Relaxed structures: R-3m PdCoO2(01-12) on F-43m ZnS(110)

6 cells of PdCoO2(01-12) on 5 of ZnS(110), with [2-1-10] along [001]; the film is strained by +3.2% and −4.7% in the plane and +0.6% along its normal. The learned potential PET-MAD placed the film on the substrate, for up to three pairs of terminations. DFT then relaxed up to 6 Å on each side of the interface, with the rest of the substrate held and the rest of the film rigid, and the same atoms of each slab alone.

The interface (30 Co, 60 O, 30 Pd, 50 S and 50 Zn atoms), relaxed in r2SCAN+rVV10:
220
Lattice="0 5.3705 0 -18.9875 0 0 0 0 43.2" pbc="T T F"
S -15.192 4.121 6.838
S -11.394 4.121 6.838
S -7.597 4.121 6.838
S -3.799 4.121 6.838
S -0.002 4.121 6.838
Zn -17.092 3.067 7.404
Zn -13.294 3.067 7.404
Zn -9.497 3.067 7.404
Zn -5.699 3.067 7.404
Zn -1.902 3.067 7.404
Zn -15.188 5.366 8.778
Zn -11.391 5.366 8.778
Zn -7.593 5.366 8.778
Zn -3.796 5.366 8.778
Zn 0.002 5.366 8.778
S -17.088 1.343 8.88
S -13.29 1.343 8.88
S -9.493 1.343 8.88
S -5.695 1.343 8.88
S -1.898 1.343 8.88
S -15.189 4.047 10.737
S -11.391 4.047 10.737
S -7.594 4.047 10.737
S -3.796 4.047 10.737
S 0.001 4.047 10.737
Zn -17.087 2.696 10.786
Zn -13.29 2.696 10.786
Zn -9.493 2.696 10.786
Zn -5.695 2.696 10.786
Zn -1.898 2.696 10.786
Zn -15.19 0 12.657
Zn -11.393 0 12.657
Zn -7.595 0 12.657
Zn -3.797 0 12.657
Zn 0 0 12.657
S -17.089 1.343 12.657
S -13.291 1.343 12.657
S -9.494 1.343 12.657
S -5.696 1.343 12.657
S -1.899 1.343 12.657
Zn -17.089 2.685 14.556
Zn -13.291 2.685 14.556
Zn -9.494 2.685 14.556
Zn -5.696 2.685 14.556
Zn -1.899 2.685 14.556
S -15.19 4.028 14.556
S -11.393 4.028 14.556
S -7.595 4.028 14.556
S -3.797 4.028 14.556
S 0 4.028 14.556
Zn -15.19 0 16.454
Zn -11.393 0 16.454
Zn -7.595 0 16.454
Zn -3.797 0 16.454
Zn 0 0 16.454
S -17.089 1.343 16.454
S -13.291 1.343 16.454
S -9.494 1.343 16.454
S -5.696 1.343 16.454
S -1.899 1.343 16.454
Zn -17.089 2.685 18.353
Zn -13.291 2.685 18.353
Zn -9.494 2.685 18.353
Zn -5.696 2.685 18.353
Zn -1.899 2.685 18.353
S -15.19 4.028 18.353
S -11.393 4.028 18.353
S -7.595 4.028 18.353
S -3.797 4.028 18.353
S 0 4.028 18.353
Zn -15.172 0.048 20.184
Zn -3.758 0.045 20.212
S -17.116 1.309 20.227
S -5.704 1.301 20.164
Zn -7.642 0.008 20.256
S -13.255 1.345 20.263
S -9.505 1.391 20.323
S -1.867 1.369 20.282
Zn -11.354 5.336 20.312
Zn -0.028 5.332 20.265
Zn -5.653 2.756 21.936
S -15.257 3.928 21.979
S -3.732 4.017 22.048
Zn -17.17 2.636 22.122
Zn -13.273 2.74 22.161
S -0.017 4.01 22.195
S -7.55 4.06 22.171
Zn -1.897 2.647 22.252
Zn -9.416 2.67 22.334
S -11.357 4.033 22.293
Zn -15.398 0.187 23.464
S -5.451 1.557 23.813
Zn -3.866 0 23.862
Zn -7.255 0.203 23.896
S -13.543 1.296 23.926
Zn -0.004 0.09 23.968
Zn -11.48 0.174 24.1
S -1.982 1.259 24.122
S -17.123 1.43 24.098
S -9.322 1.315 24.223
O -6.702 5.251 25.865
O -6.695 2.642 26
O -0.263 2.656 25.967
O -0.233 5.25 25.956
O -12.83 2.679 26.075
O -12.84 5.239 26.055
Co -13.976 1.287 26.395
Co -1.444 1.287 26.371
Pd -4.743 2.597 26.449
Pd -4.683 5.263 26.372
Co -7.84 1.282 26.452
Pd -17.314 2.612 26.462
Co -7.765 3.938 26.544
Co -1.406 3.938 26.497
Pd -17.264 5.271 26.497
Pd -10.958 2.616 26.584
Co -13.989 3.947 26.556
Pd -10.948 5.274 26.578
O -15.285 2.605 26.912
O -2.692 2.607 26.92
O -15.272 5.304 26.909
O -2.687 5.293 26.9
O -8.999 2.614 27.035
O -9.003 5.287 26.998
O -1.025 1.261 28.245
O -13.674 1.265 28.28
O -7.335 1.255 28.274
O -7.344 3.955 28.334
O -1.026 3.951 28.288
O -13.68 3.95 28.352
Pd -18.06 1.26 28.802
Pd -11.725 1.263 28.836
Pd -5.382 1.254 28.788
Co -14.889 2.597 28.788
Co -8.544 2.6 28.833
Co -2.233 2.599 28.777
Pd -18.038 3.943 28.787
Pd -5.376 3.949 28.801
Co -14.885 5.302 28.786
Co -8.55 5.295 28.818
Co -2.235 5.296 28.77
Pd -11.719 3.946 28.857
O -16.102 1.263 29.313
O -9.764 1.262 29.336
O -3.437 1.261 29.311
O -16.095 3.948 29.313
O -9.758 3.947 29.342
O -3.433 3.947 29.316
O -14.431 2.603 30.637
O -1.769 2.603 30.63
O -14.431 5.291 30.637
O -1.769 5.29 30.626
O -8.094 2.602 30.663
O -8.094 5.291 30.654
Co -15.635 1.262 31.162
Co -9.306 1.262 31.162
Co -2.977 1.262 31.162
Pd -18.8 2.601 31.16
Pd -12.471 2.601 31.16
Pd -6.142 2.601 31.16
Co -15.635 3.947 31.162
Co -9.306 3.947 31.162
Co -2.977 3.947 31.162
Pd -18.8 5.286 31.16
Pd -12.471 5.286 31.16
Pd -6.142 5.286 31.16
O -16.84 2.604 31.691
O -10.511 2.604 31.691
O -4.182 2.604 31.691
O -16.84 5.289 31.691
O -10.511 5.289 31.691
O -4.182 5.289 31.691
O -15.177 1.261 32.999
O -8.848 1.261 32.999
O -2.518 1.261 32.999
O -15.177 3.946 32.999
O -8.848 3.946 32.999
O -2.518 3.946 32.999
Pd -13.227 1.26 33.497
Pd -6.898 1.26 33.497
Pd -0.569 1.26 33.497
Co -16.381 2.603 33.533
Co -10.052 2.603 33.533
Co -3.723 2.603 33.533
Pd -13.227 3.946 33.497
Pd -6.898 3.946 33.497
Pd -0.569 3.946 33.497
Co -16.381 5.288 33.533
Co -10.052 5.288 33.533
Co -3.723 5.288 33.533
O -17.593 1.26 34.026
O -11.263 1.26 34.026
O -4.934 1.26 34.026
O -17.593 3.945 34.026
O -11.263 3.945 34.026
O -4.934 3.945 34.026
O -15.971 2.601 35.413
O -9.642 2.601 35.413
O -3.312 2.601 35.413
O -15.971 5.286 35.413
O -9.642 5.286 35.413
O -3.312 5.286 35.413
Co -17.265 1.259 35.834
Co -10.936 1.259 35.834
Co -4.607 1.259 35.834
Pd -13.954 2.602 35.824
Pd -7.624 2.602 35.824
Pd -1.295 2.602 35.824
Co -17.265 3.944 35.834
Co -10.936 3.944 35.834
Co -4.607 3.944 35.834
Pd -13.954 5.287 35.824
Pd -7.624 5.287 35.824
Pd -1.295 5.287 35.824
O -18.365 2.601 36.366
O -12.036 2.601 36.366
O -5.707 2.601 36.366
O -18.365 5.286 36.366
O -12.036 5.286 36.366
O -5.707 5.286 36.366

The strained slab of R-3m PdCoO2(01-12) alone (30 Co, 60 O and 30 Pd atoms), relaxed in r2SCAN+rVV10:
120
Lattice="0 5.3705 0 -18.9875 0 0 0 0 24" pbc="T T F"
O -12.914 2.596 6.814
O -6.585 2.595 6.814
O -0.256 2.596 6.814
O -12.914 5.281 6.814
O -6.585 5.281 6.814
O -0.256 5.281 6.814
Co -14.02 1.253 7.335
Co -7.691 1.253 7.335
Co -1.361 1.253 7.335
Pd -17.327 2.596 7.341
Pd -10.998 2.596 7.341
Pd -4.668 2.596 7.341
Co -14.02 3.938 7.335
Co -7.691 3.938 7.335
Co -1.362 3.939 7.335
Pd -17.327 5.281 7.341
Pd -10.998 5.281 7.341
Pd -4.668 5.281 7.341
O -15.312 2.596 7.775
O -8.982 2.596 7.775
O -2.653 2.595 7.775
O -15.311 5.281 7.775
O -8.982 5.281 7.775
O -2.653 5.282 7.775
O -13.677 1.253 9.146
O -7.348 1.253 9.146
O -1.018 1.253 9.146
O -13.677 3.938 9.146
O -7.348 3.938 9.146
O -1.018 3.938 9.146
Co -14.893 2.595 9.631
Co -8.563 2.595 9.631
Co -2.234 2.595 9.631
Co -14.892 5.281 9.631
Co -8.563 5.281 9.631
Co -2.234 5.281 9.631
Pd -18.048 1.252 9.652
Pd -11.719 1.253 9.652
Pd -5.39 1.252 9.652
Pd -18.048 3.938 9.652
Pd -11.719 3.938 9.652
Pd -5.39 3.938 9.652
O -16.101 1.253 10.157
O -9.772 1.253 10.157
O -3.443 1.253 10.157
O -16.101 3.938 10.157
O -9.772 3.938 10.157
O -3.443 3.938 10.157
O -14.441 2.595 11.48
O -8.111 2.595 11.48
O -1.782 2.595 11.48
O -14.441 5.28 11.48
O -8.111 5.28 11.48
O -1.782 5.28 11.48
Co -15.647 1.253 12
Co -9.318 1.253 12
Co -2.989 1.253 12
Pd -18.812 2.592 11.998
Pd -12.483 2.592 11.998
Pd -6.154 2.592 11.998
Co -15.647 3.938 12
Co -9.318 3.938 12
Co -2.989 3.938 12
Pd -18.812 5.277 11.998
Pd -12.483 5.277 11.998
Pd -6.154 5.277 11.998
O -16.852 2.594 12.529
O -10.523 2.594 12.529
O -4.194 2.594 12.529
O -16.852 5.279 12.529
O -10.523 5.279 12.529
O -4.194 5.279 12.529
O -15.189 1.251 13.837
O -8.86 1.251 13.837
O -2.53 1.251 13.837
O -15.189 3.937 13.837
O -8.86 3.937 13.837
O -2.53 3.937 13.837
Pd -13.239 1.251 14.335
Pd -6.91 1.251 14.335
Pd -0.581 1.251 14.335
Pd -13.239 3.937 14.335
Pd -6.91 3.937 14.335
Pd -0.581 3.937 14.335
Co -16.393 2.593 14.371
Co -10.064 2.593 14.371
Co -3.735 2.593 14.371
Co -16.393 5.278 14.371
Co -10.064 5.278 14.371
Co -3.735 5.278 14.371
O -17.605 1.251 14.864
O -11.275 1.251 14.864
O -4.946 1.251 14.864
O -17.605 3.936 14.864
O -11.275 3.936 14.864
O -4.946 3.936 14.864
O -15.983 2.592 16.251
O -9.653 2.592 16.251
O -3.324 2.592 16.251
O -15.983 5.277 16.251
O -9.653 5.277 16.251
O -3.324 5.277 16.251
Co -17.277 1.249 16.672
Co -10.948 1.249 16.672
Co -4.619 1.249 16.672
Pd -13.966 2.593 16.662
Pd -7.636 2.593 16.662
Pd -1.307 2.593 16.662
Co -17.277 3.935 16.672
Co -10.948 3.935 16.672
Co -4.619 3.935 16.672
Pd -13.966 5.278 16.662
Pd -7.636 5.278 16.662
Pd -1.307 5.278 16.662
O -18.377 2.591 17.204
O -12.048 2.591 17.204
O -5.718 2.591 17.204
O -18.377 5.277 17.204
O -12.048 5.277 17.204
O -5.718 5.277 17.204
